Relaxed surfaces of Sc5As4S (Immm)

Miller indices refer to the conventional cell with roughly a = 3.8 Å, b = 5.4 Å, c = 19.2 Å. A slab's termination, or an adsorbate's site, needn't be the most stable one. Unless it was free, the lattice is the bulk crystal's, which may come from another functional.

A (105) slab (16 As, 4 S and 20 Sc atoms), relaxed in r2SCAN:
40
Lattice="5.4249 0 0 -2.7125 13.5671 0 0 0 23.0791" pbc="T T F"
As 2.712 8.104 7.298
As 0 10.856 7.302
As 0 0.051 7.362
As 2.712 2.764 7.357
S 0 5.409 7.532
Sc 2.712 0.016 7.584
Sc 0 8.156 7.593
Sc 2.712 10.874 7.552
Sc 0 2.715 7.681
Sc 2.712 5.435 7.656
Sc 2.712 8.163 10.146
Sc 0 10.869 10.116
Sc 0 0.019 10.157
As 2.712 0.032 10.213
S 0 2.723 10.227
Sc 2.712 2.722 10.17
Sc 0 5.437 10.204
As 2.712 5.423 10.241
As 0 8.141 10.205
As 2.712 10.885 10.183
As 0 10.888 12.838
S 0 0.022 12.852
Sc 2.712 0.022 12.909
Sc 0 2.726 12.922
As 2.712 2.712 12.866
As 0 5.426 12.896
Sc 0 8.149 12.933
As 2.712 8.171 12.874
Sc 2.712 10.874 12.875
Sc 2.712 5.443 12.963
Sc 0 0.029 15.398
Sc 0 10.877 15.423
Sc 2.712 2.729 15.495
Sc 0 5.438 15.527
Sc 2.712 8.156 15.486
S 2.712 10.903 15.547
As 0 2.693 15.717
As 0 13.548 15.722
As 2.712 5.455 15.777
As 0 8.208 15.782

A (010) slab (16 As, 4 S and 20 Sc atoms), relaxed in r2SCAN:
40
Lattice="3.8349 0 0 0 19.199 0 0 0 23.0374" pbc="T T F"
As 1.917 1.914 7.323
As 1.917 5.813 7.31
As 1.917 13.386 7.31
As 1.917 17.285 7.323
S 1.917 9.599 7.481
Sc 0 0 7.588
Sc 0 3.844 7.553
Sc 0 7.664 7.636
Sc 0 11.535 7.636
Sc 0 15.355 7.553
Sc 1.917 1.927 10.097
Sc 1.917 5.753 10.143
Sc 1.917 13.446 10.143
Sc 1.917 17.272 10.097
S 0 0 10.15
As 0 3.82 10.178
As 0 7.692 10.232
Sc 1.917 9.599 10.197
As 0 11.507 10.232
As 0 15.379 10.178
Sc 0 0 12.84
As 1.917 1.907 12.806
As 1.917 17.292 12.806
Sc 0 3.846 12.895
As 1.917 5.78 12.86
Sc 0 7.672 12.94
S 1.917 9.599 12.887
Sc 0 11.527 12.94
As 1.917 13.419 12.86
Sc 0 15.353 12.895
Sc 1.917 1.935 15.401
Sc 1.917 9.599 15.45
Sc 1.917 17.264 15.401
Sc 1.917 5.755 15.484
Sc 1.917 13.444 15.484
S 0 0 15.557
As 0 3.786 15.728
As 0 7.685 15.714
As 0 11.514 15.714
As 0 15.413 15.728

A (107) slab (40 As, 10 S and 50 Sc atoms), relaxed in r2SCAN:
100
Lattice="5.4249 0 0 0 33.0035 0 0 0 26.0544" pbc="T T F"
S 2.712 0.209 7.425
Sc 0 0.373 7.605
As 2.712 19.306 7.622
As 0 2.867 7.78
Sc 0 19.493 7.898
Sc 2.712 2.785 8.063
As 0 22.044 8.119
As 2.712 5.466 8.22
Sc 2.712 21.936 8.349
Sc 0 5.487 8.503
As 2.712 24.66 8.629
As 0 8.154 8.756
Sc 0 24.615 8.853
Sc 2.712 8.067 8.974
As 0 27.303 9.077
As 2.712 10.774 9.207
Sc 2.712 27.205 9.411
Sc 0 10.687 9.533
S 2.712 29.853 9.687
S 0 13.317 9.842
Sc 0 29.797 9.853
Sc 2.712 13.31 9.968
As 2.712 15.944 10.032
As 0 32.522 10.032
Sc 2.712 32.545 10.04
Sc 0 15.898 10.339
Sc 2.712 18.681 10.294
As 0 18.657 10.419
As 2.712 2.234 10.603
Sc 0 2.284 10.615
Sc 0 21.44 10.875
As 2.712 21.43 10.929
Sc 2.712 4.95 10.999
As 0 4.95 11.074
As 0 24.117 11.43
Sc 2.712 24.115 11.373
Sc 0 7.612 11.509
As 2.712 7.612 11.558
Sc 0 26.769 11.857
S 2.712 26.763 11.909
S 0 10.253 12.041
Sc 2.712 10.256 11.98
Sc 2.712 29.443 12.337
As 0 29.421 12.389
Sc 0 12.92 12.498
As 2.712 12.904 12.522
Sc 0 32.136 12.79
As 2.712 32.113 12.755
As 0 15.589 12.944
Sc 2.712 15.614 12.863
As 2.712 18.32 13.111
Sc 0 18.295 13.192
As 0 1.796 13.299
Sc 2.712 1.772 13.264
As 0 21.005 13.532
Sc 2.712 20.989 13.557
Sc 0 4.466 13.717
As 2.712 4.488 13.666
S 2.712 23.655 14.013
S 0 7.146 14.146
Sc 0 23.653 14.074
Sc 2.712 7.139 14.197
As 0 26.297 14.497
Sc 2.712 26.297 14.545
As 2.712 9.792 14.624
Sc 0 9.794 14.681
As 2.712 28.959 14.98
As 0 12.479 15.125
Sc 0 28.959 15.055
Sc 2.712 12.469 15.18
Sc 2.712 31.625 15.439
As 0 31.675 15.451
As 2.712 15.252 15.635
Sc 2.712 18.011 15.715
Sc 0 15.228 15.76
Sc 0 1.364 16.014
As 2.712 1.387 16.023
As 0 17.964 16.022
Sc 0 20.599 16.086
Sc 2.712 4.112 16.202
S 2.712 20.592 16.212
S 0 4.055 16.368
Sc 2.712 23.222 16.522
Sc 0 6.704 16.643
As 0 23.134 16.847
As 2.712 6.606 16.977
Sc 0 25.841 17.081
Sc 2.712 9.294 17.202
As 2.712 25.755 17.299
As 0 9.248 17.426
Sc 2.712 28.421 17.551
Sc 0 11.973 17.706
As 0 28.443 17.834
As 2.712 11.864 17.935
Sc 0 31.124 17.992
Sc 2.712 14.416 18.157
As 2.712 31.042 18.275
Sc 2.712 0.532 18.449
As 0 14.603 18.433
S 0 0.696 18.63

A (107) slab (20 As, 5 S and 25 Sc atoms), relaxed in r2SCAN with the first 18 atoms held:
50
Lattice="5.4249 0 0 -2.7125 16.5018 0 0 0 25.6262" pbc="T T F"
As 0 4.926 11.042
Sc 2.712 4.91 11.018
Sc 0 7.584 11.462
As 2.712 7.6 11.484
S 0 10.263 11.912
Sc 2.712 10.263 11.912
As 2.712 12.927 12.34
Sc 0 12.942 12.361
As 0 15.6 12.782
Sc 2.712 15.617 12.805
Sc 2.712 1.79 13.249
As 0 1.807 13.273
Sc 0 4.465 13.693
As 2.712 4.48 13.714
S 0 7.144 14.143
Sc 2.712 7.144 14.143
Sc 0 9.823 14.592
As 2.712 9.808 14.571
S 2.712 0.166 7.43
Sc 0 0.331 7.607
As 0 2.828 7.754
Sc 2.712 2.748 8.044
As 2.712 5.42 8.206
Sc 0 5.445 8.471
As 0 8.117 8.694
Sc 2.712 8.024 8.902
As 2.712 10.742 9.103
Sc 0 10.667 9.418
S 0 13.32 9.684
Sc 2.712 13.262 9.81
Sc 0 16.017 10.046
As 2.712 15.991 10.042
As 2.712 2.209 10.593
Sc 0 2.263 10.581
As 0 12.49 14.999
Sc 2.712 12.49 15.047
Sc 0 15.217 15.646
As 2.712 15.228 15.555
Sc 0 1.468 15.829
As 2.712 1.417 16.101
Sc 2.712 4.052 16.241
S 0 4.062 16.356
Sc 0 6.714 16.635
As 2.712 6.615 16.94
Sc 2.712 9.301 17.142
As 0 9.273 17.341
Sc 0 11.986 17.596
As 2.712 11.872 17.818
Sc 2.712 14.411 18.071
As 0 14.592 18.339
